Relaxed structures: Fm-3m BaF2(111) on Ibam SiS2(100)

7 cells of BaF2(111) on 2 of SiS2(100), with [12-3] along [01-1]; the film is strained by −4.0% and −4.8% in the plane and +4.2% along its normal. The learned potential PET-MAD placed the film on the substrate, for up to three pairs of terminations. DFT then relaxed up to 6 Å on each side of the interface, with the rest of the substrate held and the rest of the film rigid, and the same atoms of each slab alone.

The strained slab of Fm-3m BaF2(111) alone (42 Ba and 84 F atoms), relaxed in r2SCAN+rVV10:
126
Lattice="5.5245 9.4937 0 -5.5245 9.4937 0 0 0 33.6" pbc="T T F"
F -1.166 2.177 6.573
F -0.377 6.245 6.57
F 3.57 7.601 6.573
F -3.535 8.958 6.574
F 0.413 10.314 6.573
F -2.742 13.026 6.577
F 1.202 14.383 6.575
Ba 0.416 3.981 7.536
Ba -2.74 6.693 7.535
Ba 1.206 8.05 7.534
Ba 5.15 9.405 7.535
Ba -1.951 10.761 7.54
Ba 1.994 12.119 7.537
Ba -1.162 14.83 7.54
F -1.945 4.43 8.548
F 2 5.787 8.548
F -1.154 8.497 8.546
F 2.79 9.855 8.547
F -4.314 11.211 8.549
F 0.424 16.636 8.548
F -0.365 12.567 8.55
F 0.415 3.988 10.231
F -2.742 6.699 10.23
F 1.204 8.058 10.23
F 5.149 9.412 10.23
F -1.952 10.767 10.231
F 1.994 12.126 10.231
F -1.163 14.837 10.23
Ba -1.948 4.434 11.238
Ba 1.999 5.791 11.236
Ba -1.158 8.502 11.237
Ba 2.787 9.861 11.238
Ba -4.315 11.216 11.236
Ba -0.368 12.572 11.239
Ba 0.421 16.641 11.236
F -1.151 2.171 12.239
F -0.362 6.24 12.239
F 3.584 7.596 12.239
F -3.519 8.952 12.239
F 0.428 10.309 12.239
F -2.729 13.021 12.239
F 1.217 14.377 12.239
F -1.949 4.439 13.953
F 1.997 5.795 13.953
F -1.16 8.507 13.953
F 2.787 9.864 13.953
F -4.316 11.22 13.953
F -0.37 12.576 13.953
F 0.419 16.645 13.953
Ba -1.156 2.175 14.948
Ba -0.366 6.244 14.948
Ba 3.58 7.6 14.948
Ba -3.523 8.956 14.948
Ba 0.423 10.312 14.948
Ba -2.734 13.025 14.948
Ba 1.212 14.381 14.948
F 0.427 3.979 15.942
F -2.729 6.692 15.942
F 1.217 8.048 15.942
F 5.163 9.404 15.942
F -1.94 10.761 15.942
F 2.006 12.117 15.942
F -1.151 14.829 15.942
F -1.16 2.178 17.656
F -0.37 6.247 17.656
F 3.576 7.603 17.656
F -3.527 8.96 17.656
F 0.419 10.316 17.656
F -2.738 13.028 17.656
F 1.208 14.384 17.656
Ba 0.423 3.983 18.652
Ba -2.734 6.696 18.652
Ba 1.212 8.052 18.652
Ba 5.158 9.408 18.652
Ba -1.945 10.764 18.652
Ba 2.001 12.121 18.652
Ba -1.156 14.833 18.652
F -1.94 4.431 19.646
F 2.006 5.788 19.646
F -1.151 8.5 19.646
F 2.795 9.856 19.646
F -4.308 11.213 19.646
F -0.362 12.569 19.646
F 0.428 16.638 19.646
F 0.419 3.987 21.36
F -2.738 6.699 21.36
F 1.208 8.055 21.36
F 5.154 9.412 21.36
F -1.949 10.768 21.36
F 1.997 12.124 21.36
F -1.16 14.836 21.36
Ba -1.949 4.434 22.363
Ba 1.997 5.79 22.363
Ba -1.16 8.502 22.363
Ba 2.786 9.859 22.363
Ba -4.317 11.215 22.363
Ba -0.371 12.571 22.363
Ba 0.418 16.64 22.363
F -1.149 2.17 23.371
F -0.359 6.239 23.371
F 3.587 7.595 23.371
F -3.516 8.951 23.371
F 0.43 10.307 23.371
F -2.727 13.02 23.371
F 1.219 14.376 23.371
F -1.949 4.432 25.053
F 1.997 5.789 25.053
F -1.159 8.501 25.053
F 2.787 9.857 25.053
F -4.316 11.214 25.053
F -0.37 12.57 25.053
F 0.419 16.639 25.053
Ba -1.156 2.166 26.067
Ba -0.367 6.235 26.067
Ba 3.579 7.591 26.067
Ba -3.524 8.947 26.067
Ba 0.422 10.304 26.067
Ba -2.735 13.016 26.067
Ba 1.211 14.372 26.067
F 0.429 3.974 27.03
F -2.728 6.687 27.03
F 1.218 8.043 27.03
F 5.164 9.399 27.03
F -1.939 10.755 27.03
F 2.007 12.112 27.03
F -1.149 14.824 27.03
